Relaxed structures from a DFT study of S substituting for Sc at the Σ11 (113)[1-10] symmetric tilt grain boundary in L12 Al3Sc

They can include metastable forms and reference structures, such as a clean host or a free molecule. Learned potentials proposed many of the starting structures, and made any amorphous part.

A slab (Al132SSc43), relaxed in r2SCAN with the first 24 atoms held:
176
Lattice="11.5587 0 0 -2.8897 9.5839 0 0 0 39.16" pbc="T T F"
Sc -1.445 7.403 18.724
Sc 4.334 7.403 18.724
Al -0.007 2.579 18.839
Al 2.896 2.579 18.839
Al 5.773 2.579 18.839
Al 8.675 2.579 18.839
Al 1.444 7.412 18.81
Al 7.224 7.412 18.81
Al 4.334 4.71 20.189
Al 10.114 4.71 20.189
Sc 1.444 4.84 20.193
Sc 7.224 4.84 20.193
Al 0.034 9.574 20.193
Al 2.855 9.574 20.193
Al 5.814 9.574 20.193
Al 8.635 9.574 20.193
Al -0.008 2.581 21.546
Al 2.897 2.581 21.546
Al 5.772 2.581 21.546
Al 8.677 2.581 21.546
Al 1.444 7.412 21.581
Al 7.224 7.412 21.581
Sc -1.445 7.401 21.663
Sc 4.334 7.401 21.663
S 4.338 0.775 5.269
Sc 1.442 4.72 6.487
Sc 7.229 4.733 6.496
Al -1.449 4.978 6.546
Al 4.341 4.961 6.54
Al -0.202 9.44 6.511
Al 3.093 9.437 6.516
Al 5.864 9.556 6.513
Al 8.586 9.561 6.51
Sc 4.338 2.171 7.574
Al 5.8 6.981 7.629
Al 8.647 6.991 7.624
Al 1.428 2.148 7.678
Al 7.244 2.148 7.672
Sc 10.113 2.251 7.665
Al 0.036 6.947 7.655
Al 2.861 6.936 7.657
Al 2.91 4.346 8.926
Al 5.765 4.348 8.925
Al -0.004 4.366 8.939
Al 8.672 4.369 8.939
Al 7.225 9.14 8.943
Sc -1.433 9.134 8.975
Al 1.447 9.118 8.954
Sc 4.325 9.128 8.974
Al -1.445 6.522 10.131
Al 4.337 6.513 10.128
Al 0.008 1.755 10.158
Al 2.894 1.753 10.161
Al 5.781 1.754 10.159
Al 8.659 1.756 10.155
Sc 1.448 6.514 10.225
Sc 7.223 6.518 10.212
Al 1.45 3.92 11.429
Sc 4.335 3.931 11.428
Al 7.221 3.921 11.425
Sc 10.115 3.928 11.421
Al 0.001 8.712 11.424
Al 2.892 8.711 11.424
Al 5.773 8.708 11.42
Al 8.677 8.709 11.419
Al 4.335 1.315 12.642
Sc 1.444 1.317 12.651
Sc 7.226 1.318 12.651
Al 10.114 1.315 12.65
Al -0.004 6.1 12.666
Al 2.895 6.1 12.667
Al 5.776 6.098 12.664
Al 8.673 6.098 12.663
Al -0.002 3.493 13.894
Al 2.892 3.493 13.896
Al 5.778 3.493 13.896
Al 8.671 3.493 13.894
Al -1.444 8.282 13.89
Sc 1.445 8.288 13.884
Al 4.334 8.283 13.891
Sc 7.224 8.287 13.882
Al 0.003 0.881 15.12
Al 2.887 0.882 15.122
Al 5.782 0.882 15.122
Al 8.666 0.881 15.121
Al 1.445 5.67 15.142
Al 7.225 5.67 15.141
Sc -1.445 5.662 15.161
Sc 4.336 5.663 15.161
Al 0.003 7.849 16.342
Al 2.886 7.849 16.342
Al 5.781 7.851 16.341
Al 8.667 7.85 16.341
Sc 1.445 3.052 16.359
Al 4.335 3.052 16.387
Sc 7.224 3.052 16.358
Al 10.114 3.051 16.385
Sc 4.334 0.418 17.576
Sc 10.114 0.419 17.575
Al 1.445 0.47 17.634
Al 7.224 0.47 17.634
Al 0.01 5.197 17.64
Al 2.88 5.196 17.642
Al 5.789 5.196 17.64
Al 8.659 5.197 17.641
Al 0.009 5.197 22.745
Al 2.88 5.197 22.745
Al 5.788 5.196 22.744
Al 8.659 5.197 22.744
Sc 4.335 0.418 22.803
Sc 10.114 0.419 22.805
Al 1.444 0.47 22.753
Al 7.224 0.47 22.754
Al 4.334 3.049 24.005
Sc 1.445 3.052 24.022
Sc 7.224 3.051 24.024
Al 10.115 3.05 24.011
Al 5.779 7.855 24.049
Al 8.667 7.856 24.048
Al 0.001 7.858 24.051
Al 2.89 7.856 24.051
Sc -1.445 5.669 25.23
Al 1.443 5.676 25.225
Sc 4.335 5.663 25.23
Al 7.226 5.674 25.225
Al 0.005 0.88 25.262
Al 2.885 0.879 25.265
Al 5.783 0.878 25.265
Al 8.665 0.88 25.263
Al 0.001 3.492 26.491
Al 2.882 3.489 26.491
Al 5.788 3.489 26.491
Al 8.668 3.491 26.491
Al -1.444 8.284 26.522
Sc 1.444 8.296 26.516
Al 4.335 8.283 26.518
Sc 7.225 8.293 26.511
Sc 1.449 1.321 27.744
Al 4.333 1.317 27.74
Sc 7.22 1.32 27.746
Al 10.114 1.324 27.718
Al 0.007 6.089 27.715
Al 2.883 6.091 27.71
Al 5.787 6.089 27.71
Al 8.662 6.085 27.714
Sc 4.335 3.906 28.907
Sc 10.114 3.915 28.949
Al 1.45 3.899 29.043
Al 7.219 3.894 29.043
Al 0.011 8.743 29.009
Al 2.877 8.735 29.008
Al 5.795 8.729 28.992
Al 8.655 8.735 28.994
Sc 1.44 6.517 30.149
Al 4.331 6.517 30.137
Al -0.01 1.75 30.213
Al 8.673 1.738 30.218
Al -1.44 6.546 30.152
Sc 7.229 6.51 30.158
Al 2.942 1.774 30.333
Al 5.732 1.763 30.334
Al 2.922 4.337 31.483
Al 5.751 4.309 31.483
Sc -1.481 9.197 31.46
Sc 4.369 9.154 31.454
Al -0.011 4.395 31.569
Al 8.663 4.367 31.56
Al 7.221 9.04 31.607
Al 1.446 9.176 31.605
Al 2.966 6.93 32.535
Al 5.671 6.853 32.544
Al 1.417 2.319 32.559
Al 7.254 2.279 32.564
Al 8.769 6.925 32.553
Al -0.069 7.005 32.55
Sc 10.116 2.089 32.676

A slab (Al132SSc43), relaxed in r2SCAN with the first 24 atoms held:
176
Lattice="11.5587 0 0 -2.8897 9.5839 0 0 0 39.16" pbc="T T F"
Sc -1.445 7.403 18.724
Sc 4.334 7.403 18.724
Al -0.007 2.579 18.839
Al 2.896 2.579 18.839
Al 5.773 2.579 18.839
Al 8.675 2.579 18.839
Al 1.444 7.412 18.81
Al 7.224 7.412 18.81
Al 4.334 4.71 20.189
Al 10.114 4.71 20.189
Sc 1.444 4.84 20.193
Sc 7.224 4.84 20.193
Al 0.034 9.574 20.193
Al 2.855 9.574 20.193
Al 5.814 9.574 20.193
Al 8.635 9.574 20.193
Al -0.008 2.581 21.546
Al 2.897 2.581 21.546
Al 5.772 2.581 21.546
Al 8.677 2.581 21.546
Al 1.444 7.412 21.581
Al 7.224 7.412 21.581
Sc -1.445 7.401 21.663
Sc 4.334 7.401 21.663
Sc 1.446 4.728 6.497
Sc 7.225 4.728 6.497
Al -1.443 4.983 6.55
Al 4.336 4.983 6.55
Al 0.082 9.555 6.591
Al 2.809 9.557 6.59
Al 5.862 9.555 6.591
Al 8.589 9.557 6.59
Al 1.446 2.104 7.56
Al 7.225 2.104 7.56
Al 0.026 6.991 7.623
Al 2.865 6.991 7.622
Al 5.806 6.992 7.623
Al 8.645 6.991 7.622
Sc 4.335 2.245 7.659
Sc 10.115 2.244 7.659
Al 0 4.364 8.936
Al 2.891 4.364 8.938
Al 5.779 4.364 8.936
Al 8.671 4.364 8.938
Sc -1.444 9.121 8.988
Sc 4.335 9.121 8.988
Al 1.446 9.154 8.992
Al 7.225 9.154 8.992
Al 2.878 1.759 10.15
Al 8.658 1.758 10.15
Al -1.444 6.513 10.123
Al 4.335 6.513 10.123
Al 0.013 1.759 10.151
Al 5.792 1.759 10.151
Sc 1.446 6.519 10.216
Sc 7.225 6.519 10.217
Al 1.446 3.928 11.433
Sc 4.335 3.928 11.42
Al 7.225 3.928 11.433
Sc 10.115 3.928 11.42
Al -0.005 8.705 11.429
Al 2.897 8.705 11.429
Al 5.775 8.705 11.429
Al 8.676 8.705 11.429
Sc 1.445 1.318 12.644
Al 4.335 1.313 12.64
Sc 7.225 1.318 12.645
Al 10.114 1.313 12.641
Al -0.005 6.099 12.666
Al 2.896 6.099 12.666
Al 5.774 6.099 12.666
Al 8.676 6.099 12.666
Al -0.003 3.491 13.894
Al 2.894 3.491 13.894
Al 5.776 3.491 13.894
Al 8.673 3.491 13.894
Al -1.445 8.283 13.896
Sc 1.445 8.287 13.885
Al 4.334 8.283 13.896
Sc 7.224 8.287 13.885
Al 0.002 0.883 15.119
Al 2.887 0.883 15.119
Al 5.781 0.883 15.119
Al 8.666 0.883 15.12
Al 1.446 5.669 15.141
Al 7.225 5.669 15.141
Sc -1.444 5.663 15.163
Sc 4.335 5.663 15.162
Al 0.003 7.85 16.343
Al 2.887 7.85 16.343
Al 5.781 7.851 16.343
Al 8.666 7.85 16.343
Sc 1.445 3.052 16.358
Al 4.334 3.052 16.385
Sc 7.224 3.052 16.358
Al 10.114 3.052 16.386
Sc 4.334 0.419 17.576
Sc 10.113 0.419 17.576
Al 1.445 0.47 17.633
Al 7.224 0.47 17.634
Al 0.01 5.196 17.641
Al 2.88 5.196 17.641
Al 5.789 5.196 17.64
Al 8.659 5.196 17.641
Al 0.009 5.196 22.745
Al 2.88 5.198 22.744
Al 5.79 5.198 22.743
Al 8.66 5.197 22.745
Sc 4.334 0.417 22.804
Sc 10.112 0.418 22.805
Al 1.443 0.471 22.75
Al 7.223 0.47 22.753
Sc 1.443 3.055 24.023
Al 4.335 3.052 24.001
Sc 7.224 3.052 24.02
Al 10.112 3.052 24.007
Al 5.778 7.856 24.047
Al 8.667 7.852 24.048
Al -0.001 7.856 24.054
Al 2.888 7.856 24.055
Sc -1.439 5.666 25.235
Al 1.445 5.677 25.232
Sc 4.337 5.668 25.231
Al 7.23 5.674 25.221
Al 0 0.877 25.252
Al 2.885 0.878 25.256
Al 5.784 0.876 25.262
Al 8.66 0.878 25.262
Al 0.002 3.495 26.491
Al 2.88 3.503 26.478
Al 5.793 3.493 26.482
Al 8.671 3.487 26.492
Al -1.447 8.275 26.521
Sc 1.434 8.294 26.528
Al 4.328 8.285 26.524
Sc 7.223 8.29 26.508
Sc 1.433 1.32 27.7
Al 4.327 1.332 27.715
Sc 7.214 1.321 27.749
Al 10.109 1.315 27.712
Al 0.006 6.082 27.741
Al 2.873 6.106 27.73
Al 5.787 6.099 27.703
Al 8.665 6.074 27.716
Sc 4.348 3.93 28.882
Al 1.466 3.912 29.025
Al 7.222 3.893 29.037
Sc 10.131 3.875 28.965
Al 2.881 8.735 29.004
Al 5.791 8.729 28.987
Al 8.664 8.719 28.984
Al 0.003 8.758 29.022
Al -1.478 6.519 30.139
Al 4.315 6.533 30.148
Sc 7.208 6.507 30.149
Al 0.025 1.694 30.23
Al 8.659 1.732 30.219
Al 2.919 1.792 30.16
Sc 1.398 6.559 30.239
Al 5.708 1.763 30.327
Al 0.017 4.307 31.548
Al 2.96 4.348 31.462
Al 5.756 4.314 31.468
Al 8.65 4.345 31.538
Sc -1.456 9.116 31.481
Sc 4.37 9.162 31.461
Al 7.227 9.043 31.59
Al 1.488 9.267 31.724
Al 1.594 2.28 32.491
Al 7.234 2.275 32.572
Al -0.194 6.733 32.595
Al 5.676 6.846 32.562
Al 8.677 6.88 32.573
Al 2.963 6.954 32.577
Sc 10.085 2.086 32.653
S 2.847 0.513 33.368

A slab (Al132SSc43), relaxed in r2SCAN with the first 24 atoms held:
176
Lattice="11.5587 0 0 -2.8897 9.5839 0 0 0 39.16" pbc="T T F"
Sc -1.445 7.403 18.724
Sc 4.334 7.403 18.724
Al -0.007 2.579 18.839
Al 2.896 2.579 18.839
Al 5.773 2.579 18.839
Al 8.675 2.579 18.839
Al 1.444 7.412 18.81
Al 7.224 7.412 18.81
Al 4.334 4.71 20.189
Al 10.114 4.71 20.189
Sc 1.444 4.84 20.193
Sc 7.224 4.84 20.193
Al 0.034 9.574 20.193
Al 2.855 9.574 20.193
Al 5.814 9.574 20.193
Al 8.635 9.574 20.193
Al -0.008 2.581 21.546
Al 2.897 2.581 21.546
Al 5.772 2.581 21.546
Al 8.677 2.581 21.546
Al 1.444 7.412 21.581
Al 7.224 7.412 21.581
Sc -1.445 7.401 21.663
Sc 4.334 7.401 21.663
Sc 1.446 4.728 6.496
Sc 7.225 4.728 6.496
Al -1.443 4.983 6.549
Al 4.336 4.983 6.549
Al 0.082 9.555 6.59
Al 2.809 9.556 6.589
Al 5.862 9.555 6.59
Al 8.589 9.556 6.589
Al 1.445 2.104 7.559
Al 7.225 2.104 7.559
Al 0.026 6.991 7.623
Al 2.865 6.991 7.622
Al 5.806 6.991 7.623
Al 8.645 6.991 7.622
Sc 4.335 2.244 7.658
Sc 10.115 2.244 7.658
Al 0 4.364 8.935
Al 2.891 4.364 8.937
Al 5.779 4.364 8.935
Al 8.671 4.364 8.937
Sc -1.444 9.121 8.987
Sc 4.335 9.121 8.987
Al 1.446 9.154 8.992
Al 7.225 9.154 8.992
Al 2.878 1.758 10.149
Al 8.658 1.758 10.149
Al -1.444 6.513 10.123
Al 4.335 6.513 10.122
Al 0.013 1.758 10.15
Al 5.792 1.759 10.15
Sc 1.446 6.519 10.216
Sc 7.225 6.519 10.216
Al 1.446 3.928 11.432
Sc 4.335 3.928 11.42
Al 7.225 3.927 11.432
Sc 10.115 3.928 11.419
Al -0.005 8.705 11.428
Al 2.897 8.705 11.428
Al 5.775 8.705 11.428
Al 8.676 8.705 11.428
Sc 1.445 1.318 12.644
Al 4.335 1.313 12.64
Sc 7.225 1.318 12.644
Al 10.115 1.312 12.64
Al -0.005 6.099 12.665
Al 2.897 6.099 12.665
Al 5.774 6.099 12.666
Al 8.676 6.099 12.666
Al -0.003 3.491 13.893
Al 2.894 3.491 13.894
Al 5.776 3.491 13.894
Al 8.673 3.491 13.894
Al -1.444 8.283 13.895
Sc 1.445 8.287 13.885
Al 4.335 8.283 13.895
Sc 7.224 8.287 13.885
Al 0.002 0.883 15.118
Al 2.887 0.882 15.119
Al 5.781 0.883 15.119
Al 8.667 0.882 15.119
Al 1.445 5.669 15.14
Al 7.225 5.669 15.141
Sc -1.444 5.663 15.162
Sc 4.335 5.663 15.162
Al 0.002 7.85 16.342
Al 2.887 7.85 16.342
Al 5.782 7.85 16.343
Al 8.666 7.85 16.343
Sc 1.445 3.052 16.357
Al 4.335 3.052 16.385
Sc 7.224 3.052 16.358
Al 10.114 3.052 16.385
Sc 4.334 0.418 17.576
Sc 10.114 0.419 17.575
Al 1.445 0.47 17.634
Al 7.224 0.471 17.634
Al 0.01 5.196 17.64
Al 2.88 5.197 17.641
Al 5.789 5.196 17.64
Al 8.659 5.196 17.641
Al 0.011 5.198 22.745
Al 2.88 5.198 22.748
Al 5.788 5.196 22.747
Al 8.659 5.197 22.743
Sc 4.333 0.42 22.805
Sc 10.113 0.419 22.805
Al 1.444 0.47 22.755
Al 7.223 0.47 22.754
Sc 1.446 3.053 24.026
Al 4.335 3.052 24.007
Sc 7.224 3.051 24.023
Al 10.115 3.051 24.007
Al 8.666 7.855 24.048
Al 0.001 7.857 24.051
Al 2.888 7.855 24.051
Al 5.779 7.852 24.051
Sc -1.444 5.668 25.226
Al 1.444 5.677 25.229
Sc 4.336 5.664 25.239
Al 7.226 5.669 25.229
Al 0.005 0.877 25.264
Al 2.887 0.881 25.266
Al 5.783 0.877 25.264
Al 8.666 0.878 25.262
Al 0.002 3.491 26.488
Al 2.885 3.49 26.497
Al 5.784 3.485 26.493
Al 8.664 3.495 26.487
Al -1.446 8.285 26.517
Sc 1.441 8.298 26.515
Al 4.331 8.283 26.516
Sc 7.223 8.282 26.509
Sc 1.457 1.325 27.746
Al 4.34 1.319 27.748
Sc 7.228 1.319 27.739
Al 10.116 1.318 27.72
Al 0.004 6.093 27.715
Al 2.883 6.099 27.721
Al 5.783 6.082 27.731
Al 8.664 6.086 27.713
Sc 4.331 3.909 28.932
Sc 10.108 3.91 28.935
Al 1.444 3.919 29.026
Al 7.227 3.886 29.045
Al 2.874 8.747 28.998
Al 5.79 8.724 28.982
Al 8.657 8.736 28.988
Al 0.008 8.752 29.009
Al 8.674 1.749 30.203
Al 0.004 1.762 30.207
Al -1.45 6.538 30.157
Sc 1.425 6.545 30.15
Al 4.319 6.525 30.181
Sc 7.222 6.509 30.172
Al 5.752 1.752 30.287
Al 2.943 1.787 30.355
Sc 4.364 9.184 31.44
Al -0.012 4.406 31.545
Al 2.846 4.358 31.455
Al 5.694 4.368 31.491
Al 8.694 4.353 31.51
Al 7.216 9.094 31.542
Sc -1.487 9.205 31.462
Al 1.445 9.202 31.614
Al 2.964 6.969 32.543
Al 1.411 2.322 32.583
Al 8.735 6.927 32.567
Al -0.084 6.999 32.551
Al 5.723 6.957 32.563
Sc 10.119 2.105 32.666
Al 7.212 2.296 32.715
S 5.592 3.578 33.595
